Relaxed structures from a DFT study of WHOF3 adsorbed on W(110)

They can include metastable forms and reference structures, such as a clean host or a free molecule. Learned potentials proposed many of the starting structures, and made any amorphous part.

A slab (F3HOW65), relaxed in rev-vdW-DF2 with the first 32 atoms held:
70
Lattice="10.9878 0 0 -3.6626 10.3594 0 0 0 25" pbc="T T F"
W 0 0 6
W 2.747 0 6
W 5.494 0 6
W 8.241 0 6
W -0.916 2.59 6
W 1.831 2.59 6
W 4.578 2.59 6
W 7.325 2.59 6
W -1.831 5.18 6
W 0.916 5.18 6
W 3.663 5.18 6
W 6.41 5.18 6
W -2.747 7.769 6
W 0 7.769 6
W 2.747 7.769 6
W 5.494 7.769 6
W 0.916 1.295 8.243
W 3.663 1.295 8.243
W 6.41 1.295 8.243
W 9.156 1.295 8.243
W 0 3.885 8.243
W 2.747 3.885 8.243
W 5.494 3.885 8.243
W 8.241 3.885 8.243
W -0.916 6.475 8.243
W 1.831 6.475 8.243
W 4.578 6.475 8.243
W 7.325 6.475 8.243
W -1.831 9.064 8.243
W 0.916 9.064 8.243
W 3.663 9.064 8.243
W 6.41 9.064 8.243
W 2.767 0.035 10.44
W -0.915 2.59 10.486
W 1.822 2.6 10.488
W 4.579 2.599 10.489
W 7.327 2.579 10.486
W 0.888 5.197 10.506
W 3.65 5.181 10.486
W 6.398 5.166 10.467
W 9.145 5.187 10.498
W -0.003 7.772 10.494
W 2.751 7.768 10.482
W 5.509 7.767 10.502
W 8.241 7.757 10.498
W 4.598 10.342 10.499
W -3.658 10.355 10.495
W 1.842 10.355 10.488
W 0.895 1.328 12.646
W 8.237 3.849 12.63
W 5.469 3.856 12.63
W 4.533 6.459 12.633
W -1.835 9.101 12.633
W 0.956 9.07 12.637
W 3.651 1.313 12.652
W 6.42 1.28 12.653
W 9.164 1.289 12.656
W -0.016 3.889 12.662
W 2.728 3.879 12.658
W 7.267 6.406 12.674
W 1.817 6.488 12.657
W 3.669 9.051 12.653
W 6.409 9.079 12.805
W -0.894 6.471 12.89
H -0.339 9.996 13.704
F 7.211 6.411 14.782
W -2.503 7.987 14.827
O -1.163 6.712 14.875
F 6.607 8.871 14.976
F -1.82 9.328 15.932

A slab (F3HOW65), relaxed in rev-vdW-DF2 with the first 32 atoms held:
70
Lattice="10.9878 0 0 -3.6626 10.3594 0 0 0 25" pbc="T T F"
W 0 0 6
W 2.747 0 6
W 5.494 0 6
W 8.241 0 6
W -0.916 2.59 6
W 1.831 2.59 6
W 4.578 2.59 6
W 7.325 2.59 6
W -1.831 5.18 6
W 0.916 5.18 6
W 3.663 5.18 6
W 6.41 5.18 6
W -2.747 7.769 6
W 0 7.769 6
W 2.747 7.769 6
W 5.494 7.769 6
W 0.916 1.295 8.243
W 3.663 1.295 8.243
W 6.41 1.295 8.243
W 9.156 1.295 8.243
W 0 3.885 8.243
W 2.747 3.885 8.243
W 5.494 3.885 8.243
W 8.241 3.885 8.243
W -0.916 6.475 8.243
W 1.831 6.475 8.243
W 4.578 6.475 8.243
W 7.325 6.475 8.243
W -1.831 9.064 8.243
W 0.916 9.064 8.243
W 3.663 9.064 8.243
W 6.41 9.064 8.243
W 4.59 2.628 10.445
W 0.004 -0.001 10.496
W 2.745 0 10.492
W 8.239 -0.001 10.489
W -0.901 2.578 10.502
W 1.837 2.59 10.514
W 7.331 2.584 10.486
W -1.828 5.171 10.487
W 0.921 5.181 10.498
W 3.652 5.197 10.478
W 6.412 5.186 10.494
W -0.007 7.777 10.502
W 2.726 7.782 10.504
W 5.484 7.773 10.492
W 8.226 7.753 10.463
W 1.83 10.356 10.489
W 3.755 1.305 12.609
W 6.423 1.303 12.649
W 5.499 3.893 12.618
W 7.309 6.474 12.638
W 6.38 9.063 12.644
W 9.167 1.29 12.659
W -0.074 3.913 12.651
W 2.726 3.887 12.721
W 8.23 3.879 12.665
W -0.925 6.453 12.652
W 1.818 6.455 12.657
W 4.551 6.469 12.652
W -1.862 9.012 12.658
W 3.649 9.07 12.658
W 0.881 1.272 12.811
W 0.904 9.062 12.789
O 2.49 2.273 13.984
H -1.797 9.028 14.547
W 2.825 0.207 14.733
F 0.61 9.216 15.018
F 0.947 0.808 15.119
F 3.704 1.068 16.182

A slab (F3HOW65), relaxed in rev-vdW-DF2 with the first 32 atoms held:
70
Lattice="10.9878 0 0 -3.6626 10.3594 0 0 0 25" pbc="T T F"
W 0 0 6
W 2.747 0 6
W 5.494 0 6
W 8.241 0 6
W -0.916 2.59 6
W 1.831 2.59 6
W 4.578 2.59 6
W 7.325 2.59 6
W -1.831 5.18 6
W 0.916 5.18 6
W 3.663 5.18 6
W 6.41 5.18 6
W -2.747 7.769 6
W 0 7.769 6
W 2.747 7.769 6
W 5.494 7.769 6
W 0.916 1.295 8.243
W 3.663 1.295 8.243
W 6.41 1.295 8.243
W 9.156 1.295 8.243
W 0 3.885 8.243
W 2.747 3.885 8.243
W 5.494 3.885 8.243
W 8.241 3.885 8.243
W -0.916 6.475 8.243
W 1.831 6.475 8.243
W 4.578 6.475 8.243
W 7.325 6.475 8.243
W -1.831 9.064 8.243
W 0.916 9.064 8.243
W 3.663 9.064 8.243
W 6.41 9.064 8.243
W 2.751 0 10.486
W 10.983 0.005 10.496
W -0.894 2.62 10.451
W 1.841 2.585 10.489
W 4.596 2.578 10.497
W 7.33 2.588 10.495
W 0.921 5.18 10.49
W 3.667 5.17 10.486
W 6.407 5.185 10.485
W 9.149 5.187 10.488
W 2.732 7.748 10.461
W -0.009 7.769 10.485
W 5.479 7.787 10.505
W 8.223 7.78 10.495
W 1.853 10.35 10.505
W 4.577 10.353 10.487
W 0.956 1.288 12.648
W 8.232 3.923 12.647
W 1.809 6.44 12.628
W 4.57 6.442 12.637
W 0.893 9.045 12.639
W 3.683 1.286 12.656
W 9.186 1.307 12.669
W 0.017 3.879 12.656
W 2.749 3.864 12.658
W 5.507 3.886 12.652
W -0.935 6.479 12.654
W 7.316 6.482 12.651
W 3.62 9.003 12.736
W -1.828 9.068 12.652
W 6.412 1.326 12.763
W 6.437 9.081 12.768
H 9.528 2.993 13.731
O 3.66 9.054 14.716
W 8.409 0.192 14.851
F 6.713 1.271 14.98
F 6.298 9.275 14.986
F 9.166 1.252 16.207

A slab (F3HOW65), relaxed in rev-vdW-DF2 with the first 32 atoms held:
70
Lattice="10.9878 0 0 -3.6626 10.3594 0 0 0 25" pbc="T T F"
W 0 0 6
W 2.747 0 6
W 5.494 0 6
W 8.241 0 6
W -0.916 2.59 6
W 1.831 2.59 6
W 4.578 2.59 6
W 7.325 2.59 6
W -1.831 5.18 6
W 0.916 5.18 6
W 3.663 5.18 6
W 6.41 5.18 6
W -2.747 7.769 6
W 0 7.769 6
W 2.747 7.769 6
W 5.494 7.769 6
W 0.916 1.295 8.243
W 3.663 1.295 8.243
W 6.41 1.295 8.243
W 9.156 1.295 8.243
W 0 3.885 8.243
W 2.747 3.885 8.243
W 5.494 3.885 8.243
W 8.241 3.885 8.243
W -0.916 6.475 8.243
W 1.831 6.475 8.243
W 4.578 6.475 8.243
W 7.325 6.475 8.243
W -1.831 9.064 8.243
W 0.916 9.064 8.243
W 3.663 9.064 8.243
W 6.41 9.064 8.243
W 5.503 7.805 10.449
W 0.002 0.008 10.494
W 5.499 0.001 10.497
W 8.23 0.01 10.483
W 1.82 2.581 10.471
W 4.571 2.598 10.504
W 7.309 2.598 10.5
W 10.062 2.591 10.492
W -1.831 5.178 10.489
W 0.917 5.174 10.488
W 3.665 5.175 10.489
W 6.413 5.176 10.491
W -2.745 7.765 10.489
W 0.006 7.762 10.495
W 2.75 7.771 10.511
W -0.915 10.356 10.489
W 0.905 1.303 12.638
W 3.649 1.288 12.649
W -0.021 3.897 12.649
W 4.666 6.478 12.607
W 7.339 6.48 12.65
W 0.841 9.098 12.65
W 6.406 9.066 12.625
W 6.398 1.262 12.655
W 9.13 1.282 12.652
W 2.724 3.881 12.702
W 8.239 3.89 12.656
W -0.888 6.48 12.658
W 1.815 6.48 12.743
W 3.63 9.044 12.736
W -1.845 9.063 12.665
W 5.505 3.867 12.767
O 3.309 7.358 13.999
H 2.819 3.853 14.565
W 3.822 5.38 14.805
F 5.239 3.994 14.992
F 2.261 5.832 15.803
F 5.005 6.306 15.976

A slab (F3HOW65), relaxed in rev-vdW-DF2 with the first 32 atoms held:
70
Lattice="10.9878 0 0 -3.6626 10.3594 0 0 0 25" pbc="T T F"
W 0 0 6
W 2.747 0 6
W 5.494 0 6
W 8.241 0 6
W -0.916 2.59 6
W 1.831 2.59 6
W 4.578 2.59 6
W 7.325 2.59 6
W -1.831 5.18 6
W 0.916 5.18 6
W 3.663 5.18 6
W 6.41 5.18 6
W -2.747 7.769 6
W 0 7.769 6
W 2.747 7.769 6
W 5.494 7.769 6
W 0.916 1.295 8.243
W 3.663 1.295 8.243
W 6.41 1.295 8.243
W 9.156 1.295 8.243
W 0 3.885 8.243
W 2.747 3.885 8.243
W 5.494 3.885 8.243
W 8.241 3.885 8.243
W -0.916 6.475 8.243
W 1.831 6.475 8.243
W 4.578 6.475 8.243
W 7.325 6.475 8.243
W -1.831 9.064 8.243
W 0.916 9.064 8.243
W 3.663 9.064 8.243
W 6.41 9.064 8.243
W 2.732 0.004 10.487
W 10.977 0.014 10.508
W 1.82 2.596 10.502
W 4.576 2.588 10.478
W 7.332 2.579 10.485
W 10.062 2.597 10.522
W -1.818 5.189 10.495
W 0.931 5.199 10.459
W 3.671 5.178 10.489
W 6.421 5.17 10.491
W -0.004 7.774 10.492
W 2.748 7.772 10.496
W 5.496 7.762 10.486
W 8.236 7.774 10.486
W 4.575 10.346 10.477
W 1.823 10.358 10.487
W 3.641 1.309 12.649
W 6.378 1.291 12.629
W 2.799 3.912 12.632
W 1.819 6.467 12.643
W 3.646 9.031 12.639
W 6.412 9.013 12.64
W 9.052 1.215 12.709
W 0.965 1.298 12.725
W 0.041 3.936 12.679
W 5.503 3.878 12.659
W -0.9 6.494 12.664
W 4.58 6.472 12.657
W 7.316 6.479 12.668
W -1.855 9.082 12.657
W 0.902 9.064 12.654
W 8.254 3.874 12.796
H 8.551 5.596 13.804
O 0.157 2.509 14.22
F 9.169 1.042 14.853
W 9.392 3.043 14.961
F -0.91 4.566 15.806
F 7.946 2.919 16.148
